Relaxed structures from a DFT study of the etch step (*Si)2(*SiH)SiF + HF(g) → (*Si)2SiF2 + *SiH2 (HF breaking the Si-Si dimer bond; biaxially strained by -2%) on Si(100)-(2×1), with one H on each dimer atom

They can include metastable forms and reference structures, such as a clean host or a free molecule. Learned potentials proposed many of the starting structures, and made any amorphous part.

A slab (FH23Si56), relaxed in r2SCAN+rVV10 with the first 32 atoms held:
80
Lattice="10.6541 0 0 0 10.6541 0 0 0 22.5" pbc="T T F"
H 0.79 0.79 6.005
H 6.115 0.787 6
H 1.874 1.874 6.005
H 7.203 1.876 6
H 3.453 3.453 6.005
H 8.778 3.451 6
H 4.537 4.537 6.005
H 9.867 4.54 6
H 0.787 6.115 6
H 6.117 6.117 6.005
H 1.876 7.203 6
H 7.201 7.201 6.005
H 3.451 8.778 6
H 8.78 8.78 6.005
H 4.54 9.867 6
H 9.864 9.864 6.005
Si 0 0 6.928
Si 5.327 0 6.928
Si 2.663 2.663 6.928
Si 7.99 2.663 6.928
Si 0 5.327 6.928
Si 5.327 5.327 6.928
Si 2.663 7.99 6.928
Si 7.99 7.99 6.928
Si 3.995 1.332 8.287
Si 9.322 1.332 8.287
Si 1.332 3.995 8.287
Si 6.659 3.995 8.287
Si 3.995 6.659 8.287
Si 9.322 6.659 8.287
Si 1.332 9.322 8.287
Si 6.659 9.322 8.287
Si 7.968 0.022 9.666
Si 5.351 2.64 9.666
Si 10.631 2.687 9.666
Si 2.641 5.35 9.665
Si 8.01 5.306 9.666
Si 0.023 7.968 9.665
Si 5.304 8.013 9.666
Si 2.685 10.634 9.666
Si 1.332 1.335 10.97
Si 3.996 3.995 10.966
Si 6.656 6.658 10.97
Si 9.323 9.322 10.967
Si 6.66 1.33 11.121
Si 9.32 3.996 11.116
Si 1.332 6.659 11.119
Si 3.995 9.325 11.116
Si 0.001 -0.001 12.308
Si 2.67 2.664 12.312
Si 5.327 5.321 12.312
Si 7.991 7.99 12.308
Si 7.995 2.661 12.535
Si 10.65 5.328 12.531
Si 2.662 7.995 12.531
Si 5.329 10.65 12.535
Si 9.393 1.263 13.808
Si 3.933 1.393 13.808
Si 1.389 3.928 13.805
Si 6.598 4.058 13.809
Si 4.063 6.602 13.805
Si 9.256 6.726 13.808
Si 6.728 9.252 13.809
Si 1.265 9.39 13.808
Si 3.157 4.834 15.028
Si 2.183 0.481 15.058
Si 0.485 2.176 15.061
Si 4.856 3.134 15.055
Si 7.51 5.808 15.058
Si 5.814 7.505 15.061
Si 10.174 8.471 15.059
Si 8.477 10.169 15.057
H 2.582 0.083 16.44
H 0.085 2.577 16.441
H 5.238 2.753 16.447
H 7.909 5.409 16.439
H 5.415 7.905 16.441
H 10.574 8.072 16.439
H 8.078 10.568 16.438
F 2.732 5.259 16.526

A slab (FH23Si56), relaxed in r2SCAN+rVV10 with the first 32 atoms held:
80
Lattice="10.6541 0 0 0 10.6541 0 0 0 25" pbc="T T F"
H 0.79 0.79 6.005
H 6.115 0.787 6
H 1.874 1.874 6.005
H 7.203 1.876 6
H 3.453 3.453 6.005
H 8.778 3.451 6
H 4.537 4.537 6.005
H 9.867 4.54 6
H 0.787 6.115 6
H 6.117 6.117 6.005
H 1.876 7.203 6
H 7.201 7.201 6.005
H 3.451 8.778 6
H 8.78 8.78 6.005
H 4.54 9.867 6
H 9.864 9.864 6.005
Si 0 0 6.928
Si 5.327 0 6.928
Si 2.663 2.663 6.928
Si 7.99 2.663 6.928
Si 0 5.327 6.928
Si 5.327 5.327 6.928
Si 2.663 7.99 6.928
Si 7.99 7.99 6.928
Si 3.995 1.332 8.287
Si 9.322 1.332 8.287
Si 1.332 3.995 8.287
Si 6.659 3.995 8.287
Si 3.995 6.659 8.287
Si 9.322 6.659 8.287
Si 1.332 9.322 8.287
Si 6.659 9.322 8.287
Si 7.97 0.021 9.665
Si 5.352 2.639 9.664
Si 10.632 2.687 9.665
Si 2.642 5.349 9.664
Si 8.009 5.306 9.665
Si 0.023 7.966 9.665
Si 5.304 8.013 9.664
Si 2.684 10.634 9.665
Si 1.332 1.333 10.969
Si 3.997 3.994 10.965
Si 6.657 6.659 10.968
Si 9.322 9.322 10.966
Si 6.661 1.33 11.12
Si 9.32 3.995 11.114
Si 1.333 6.66 11.117
Si 3.997 9.325 11.115
Si 2.67 2.664 12.309
Si 5.329 5.32 12.31
Si 7.99 7.99 12.307
Si 0.002 10.652 12.307
Si 7.995 2.661 12.534
Si 10.65 5.328 12.528
Si 2.663 7.994 12.53
Si 5.33 10.648 12.533
Si 9.394 1.262 13.806
Si 3.935 1.392 13.805
Si 1.39 3.929 13.802
Si 6.599 4.059 13.806
Si 4.065 6.602 13.802
Si 9.257 6.726 13.805
Si 6.729 9.252 13.81
Si 1.267 9.39 13.808
Si 3.158 4.834 15.026
Si 2.187 0.481 15.057
Si 0.488 2.176 15.056
Si 4.856 3.135 15.054
Si 7.51 5.809 15.056
Si 5.814 7.506 15.061
Si 10.173 8.473 15.056
Si 8.476 10.17 15.057
H 2.589 0.083 16.437
H 0.086 2.577 16.435
H 5.235 2.754 16.446
H 7.91 5.415 16.439
H 5.412 7.906 16.44
H 10.576 8.077 16.437
H 8.076 10.573 16.437
F 2.734 5.259 16.524

A slab (F2H24Si56), relaxed in r2SCAN+rVV10 with the first 32 atoms held:
82
Lattice="10.6541 0 0 0 10.6541 0 0 0 25" pbc="T T F"
H 0.79 0.79 6.005
H 6.115 0.787 6
H 1.874 1.874 6.005
H 7.203 1.876 6
H 3.453 3.453 6.005
H 8.778 3.451 6
H 4.537 4.537 6.005
H 9.867 4.54 6
H 0.787 6.115 6
H 6.117 6.117 6.005
H 1.876 7.203 6
H 7.201 7.201 6.005
H 3.451 8.778 6
H 8.78 8.78 6.005
H 4.54 9.867 6
H 9.864 9.864 6.005
Si 0 0 6.928
Si 5.327 0 6.928
Si 2.663 2.663 6.928
Si 7.99 2.663 6.928
Si 0 5.327 6.928
Si 5.327 5.327 6.928
Si 2.663 7.99 6.928
Si 7.99 7.99 6.928
Si 3.995 1.332 8.287
Si 9.322 1.332 8.287
Si 1.332 3.995 8.287
Si 6.659 3.995 8.287
Si 3.995 6.659 8.287
Si 9.322 6.659 8.287
Si 1.332 9.322 8.287
Si 6.659 9.322 8.287
Si 7.969 0.023 9.666
Si 5.351 2.641 9.667
Si 10.631 2.687 9.665
Si 2.642 5.35 9.666
Si 8.01 5.305 9.665
Si 0.023 7.968 9.665
Si 5.304 8.011 9.665
Si 2.685 10.634 9.665
Si 1.331 1.334 10.967
Si 3.998 3.997 10.968
Si 6.657 6.658 10.969
Si 9.323 9.322 10.965
Si 6.661 1.333 11.121
Si 9.32 3.995 11.116
Si 1.332 6.658 11.119
Si 3.995 9.322 11.114
Si 0.001 -0.001 12.306
Si 2.669 2.663 12.308
Si 5.332 5.32 12.317
Si 7.993 7.988 12.305
Si 7.995 2.664 12.539
Si 10.645 5.332 12.531
Si 2.663 7.994 12.532
Si 5.331 10.647 12.528
Si 9.392 1.26 13.808
Si 3.933 1.388 13.798
Si 1.378 3.921 13.799
Si 6.604 4.063 13.82
Si 4.071 6.608 13.808
Si 9.247 6.723 13.81
Si 6.726 9.249 13.802
Si 1.263 9.388 13.806
Si 3.166 4.815 14.99
Si 2.187 0.477 15.054
Si 0.486 2.169 15.061
Si 4.863 3.118 15.051
Si 7.509 5.812 15.08
Si 5.818 7.513 15.074
Si 10.171 8.47 15.055
Si 8.472 10.166 15.053
H 2.589 0.08 16.435
H 0.089 2.574 16.441
H 5.215 2.73 16.446
H 5.411 7.954 16.436
H 10.572 8.073 16.436
H 8.072 10.565 16.434
F 2.758 5.237 16.526
H 7.928 5.416 16.453
H 4.218 5.406 17.486
F 5.138 5.416 17.643

A slab (F2H24Si56), relaxed in r2SCAN+rVV10 with the first 32 atoms held:
82
Lattice="10.6541 0 0 0 10.6541 0 0 0 25" pbc="T T F"
H 0.79 0.79 6.005
H 6.115 0.787 6
H 1.874 1.874 6.005
H 7.203 1.876 6
H 3.453 3.453 6.005
H 8.778 3.451 6
H 4.537 4.537 6.005
H 9.867 4.54 6
H 0.787 6.115 6
H 6.117 6.117 6.005
H 1.876 7.203 6
H 7.201 7.201 6.005
H 3.451 8.778 6
H 8.78 8.78 6.005
H 4.54 9.867 6
H 9.864 9.864 6.005
Si 0 0 6.928
Si 5.327 0 6.928
Si 2.663 2.663 6.928
Si 7.99 2.663 6.928
Si 0 5.327 6.928
Si 5.327 5.327 6.928
Si 2.663 7.99 6.928
Si 7.99 7.99 6.928
Si 3.995 1.332 8.287
Si 9.322 1.332 8.287
Si 1.332 3.995 8.287
Si 6.659 3.995 8.287
Si 3.995 6.659 8.287
Si 9.322 6.659 8.287
Si 1.332 9.322 8.287
Si 6.659 9.322 8.287
Si 7.97 0.021 9.666
Si 5.351 2.639 9.666
Si 10.633 2.685 9.666
Si 8.011 5.305 9.664
Si 2.641 5.35 9.665
Si 0.023 7.969 9.666
Si 5.302 8.014 9.666
Si 2.684 10.635 9.665
Si 1.33 1.331 10.972
Si 3.996 3.994 10.964
Si 6.658 6.659 10.965
Si 9.326 9.324 10.969
Si 6.659 1.328 11.12
Si 9.321 3.996 11.114
Si 1.335 6.662 11.119
Si 3.99 9.324 11.117
Si 2.671 2.662 12.309
Si 5.331 5.32 12.306
Si 7.99 7.991 12.304
Si 0.008 10.646 12.317
Si 7.998 2.659 12.531
Si 10.648 5.334 12.526
Si 2.658 7.999 12.539
Si 5.326 10.648 12.533
Si 9.393 1.262 13.806
Si 3.926 1.387 13.809
Si 1.38 3.923 13.797
Si 6.603 4.057 13.802
Si 4.074 6.609 13.795
Si 9.255 6.731 13.803
Si 6.724 9.25 13.804
Si 1.264 9.385 13.832
Si 4.864 3.126 15.048
Si 3.171 4.822 14.982
Si 2.184 0.48 15.074
Si 0.485 2.174 15.061
Si 7.516 5.804 15.051
Si 5.823 7.501 15.063
Si 10.16 8.474 15.068
Si 8.467 10.172 15.052
H 0.082 2.588 16.436
H 5.229 2.764 16.449
H 7.918 5.402 16.431
H 5.435 7.895 16.445
H 8.062 10.574 16.431
H 2.588 0.107 16.457
F 2.744 5.292 16.503
H 10.516 8.069 16.456
F 2.599 7.906 16.552
H 2.616 6.982 16.698

A slab (F2H24Si56), relaxed in r2SCAN+rVV10 with the first 32 atoms held:
82
Lattice="10.6541 0 0 0 10.6541 0 0 0 25" pbc="T T F"
H 0.79 0.79 6.006
H 6.115 0.788 6
H 1.874 1.874 6.006
H 7.203 1.876 6
H 3.453 3.453 6.006
H 8.778 3.451 6
H 4.537 4.537 6.006
H 9.866 4.54 6
H 0.788 6.115 6
H 6.117 6.117 6.006
H 1.876 7.203 6
H 7.201 7.201 6.006
H 3.451 8.778 6
H 8.78 8.78 6.006
H 4.54 9.866 6
H 9.864 9.864 6.006
Si 0 0 6.928
Si 5.327 0 6.928
Si 2.663 2.663 6.928
Si 7.99 2.663 6.928
Si 0 5.327 6.928
Si 5.327 5.327 6.928
Si 2.663 7.99 6.928
Si 7.99 7.99 6.928
Si 3.995 1.332 8.287
Si 9.322 1.332 8.287
Si 1.332 3.995 8.287
Si 6.659 3.995 8.287
Si 3.995 6.659 8.287
Si 9.322 6.659 8.287
Si 1.332 9.322 8.287
Si 6.659 9.322 8.287
Si 7.967 0.024 9.666
Si 5.354 2.637 9.668
Si 10.652 2.677 9.667
Si 7.996 5.313 9.663
Si 2.636 5.354 9.667
Si 0.021 7.969 9.666
Si 5.313 7.992 9.667
Si 2.678 10.649 9.663
Si 1.359 1.353 11.009
Si 3.994 3.996 10.959
Si 6.637 6.631 11.01
Si 9.321 9.323 10.967
Si 6.66 1.33 11.126
Si 9.322 3.997 11.073
Si 1.329 6.662 11.122
Si 3.993 9.322 11.073
Si 0.004 0.004 12.309
Si 7.986 7.987 12.309
Si 2.711 2.697 12.365
Si 5.293 5.279 12.365
Si 8.018 2.682 12.504
Si 10.618 5.326 12.505
Si 2.664 8.027 12.504
Si 5.309 10.626 12.504
Si 9.388 1.272 13.796
Si 3.956 1.363 13.824
Si 1.339 3.929 13.795
Si 6.627 4.034 13.824
Si 4.061 6.652 13.794
Si 9.251 6.73 13.81
Si 6.719 9.256 13.796
Si 1.26 9.393 13.81
Si 8.473 10.172 15.031
Si 2.181 0.479 15.066
Si 0.474 2.168 15.069
Si 2.592 5.398 15.084
Si 7.512 5.809 15.066
Si 5.822 7.516 15.069
Si 10.159 8.485 15.055
Si 5.509 2.481 15.159
H 6.534 1.456 15.509
F 1.582 6.407 15.816
F 3.32 4.671 16.305
H 2.566 0.076 16.45
H 0.071 2.573 16.447
H 4.98 3.01 16.436
H 7.914 5.424 16.45
H 5.417 7.919 16.446
H 8.099 10.546 16.424
H 10.495 8.149 16.463
